Relaxed structures from a DFT study of the aqueous equilibrium [AlF3(H2O)3] + F⁻ ⇌ [AlF4(H2O)2]⁻ + H2O

They can include metastable forms and fragments. Learned potentials proposed many of the starting structures.

A dissolved species (1 Al and 4 F atoms, charge -1, singlet), relaxed in B3LYP-D4 in a continuum of water:
5
pbc="F F F"
Al 0 0 0
F -0.991 1.108 0.825
F 1.425 -0.257 0.889
F 0.393 0.623 -1.532
F -0.827 -1.474 -0.182

A dissolved species (1 Al, 4 F, 2 H and 1 O atoms, charge -1, singlet), relaxed in B3LYP-D4 in a continuum of water:
8
pbc="F F F"
Al 0.382 0.648 -0.126
F 1.121 2.21 -0.451
F 1.207 -0.207 -1.379
F -1.25 1.129 -0.428
F 0.895 0.536 1.519
O -0.422 -1.288 0.285
H -1.037 -1.327 1.035
H -0.896 -1.701 -0.455

A dissolved species (1 Al, 4 F, 4 H and 2 O atoms, charge -1, singlet), relaxed in B3LYP-D4 in a continuum of water:
11
pbc="F F F"
Al -0.528 0.549 -0.465
F -0.289 2.209 -1.042
F -2.16 0.323 -1.122
F 0.328 -0.239 -1.811
F -1.051 0.999 1.173
O -0.611 -1.404 0.295
O 1.385 0.607 0.394
H 0.058 -2.004 -0.072
H -0.535 -1.476 1.26
H 1.395 0.483 1.357
H 2.008 -0.046 0.034

A dissolved species with 12 outer waters (1 Al, 4 F, 24 H and 12 O atoms, charge -1, singlet), relaxed in B3LYP-D4 in a continuum of water:
41
pbc="F F F"
Al -2.848 0.072 1.443
F -1.741 0.347 2.714
F -2.164 -1.038 0.353
F -3.165 1.529 0.635
F -4.278 -0.58 2.082
O 2.291 -0.174 2.829
H 2.403 -0.246 1.853
H 1.569 -0.809 3.04
O 0.567 1.988 2.675
H 1.229 1.265 2.815
H -0.291 1.527 2.718
O 0.732 -1.661 -3.054
H 0.518 -1.883 -2.122
H 1.634 -1.267 -2.998
O 0.041 -1.749 3.345
H -0.068 -2.003 4.274
H -0.636 -1.062 3.194
O -0.485 0.777 -3.639
H -0.147 -0.117 -3.393
H -0.857 1.165 -2.812
O -1.313 2.162 -1.406
H -2.005 1.929 -0.761
H -0.484 2.226 -0.876
O 3.166 -0.305 -2.669
H 2.828 0.549 -3.026
H 2.979 -0.257 -1.704
O 2.325 -0.204 0.011
H 1.889 0.68 -0.041
H 1.588 -0.851 -0.089
O 0.263 -2.044 -0.324
H 0.368 -2.906 0.106
H -0.615 -1.712 -0.04
O 1.043 2.259 0.026
H 1.589 3.043 -0.139
H 0.853 2.261 1.004
O 1.973 1.99 -3.729
H 1.053 1.615 -3.72
H 1.952 2.714 -3.086
O -4.904 -3.274 1.636
H -4.673 -2.337 1.783
H -4.179 -3.617 1.092

A dissolved species with 12 outer waters (1 Al, 4 F, 28 H and 14 O atoms, charge -1, singlet), relaxed in B3LYP-D4 in a continuum of water:
47
pbc="F F F"
Al -0.673 0.112 -0.699
F -0.86 1.91 -0.96
F -2.408 -0.211 -1.162
F -0.136 -0.103 -2.398
F -1.147 0.193 1.028
O -0.372 -1.823 -0.452
O 1.166 0.434 -0.118
H 0.453 -2.197 -0.866
H -0.359 -2.145 0.486
H 1.564 -0.139 0.598
H 1.879 0.776 -0.711
O 1.982 0.914 3.792
H 1.143 1.341 3.467
H 1.784 0.62 4.694
O 0.233 3.754 0.665
H -0.151 3.086 0.051
H 1.178 3.765 0.451
O 1.931 -2.794 -1.463
H 1.841 -3.628 -1.949
H 2.162 -2.116 -2.151
O 2.256 -0.777 -3.266
H 2.781 -0.057 -2.863
H 1.331 -0.516 -3.034
O 2.952 1.551 -1.843
H 2.281 2.182 -2.212
H 3.665 2.095 -1.477
O 0.837 2.975 -2.774
H 0.831 3.926 -2.588
H 0.165 2.593 -2.163
O 2.066 -1.065 1.884
H 1.294 -1.647 2.054
H 2.069 -0.417 2.63
O -2.688 -1.976 2.945
H -3.174 -1.816 2.095
H -3.193 -2.666 3.401
O -0.283 1.989 2.777
H -0.623 1.285 2.173
H -0.042 2.71 2.153
O -3.973 -1.482 0.575
H -3.379 -1.02 -0.066
H -4.233 -2.302 0.129
O -0.222 -2.69 2.113
H -0.123 -3.65 2.2
H -1.117 -2.472 2.489
O -3.354 0.616 -3.529
H -4.317 0.568 -3.452
H -3.017 0.313 -2.655
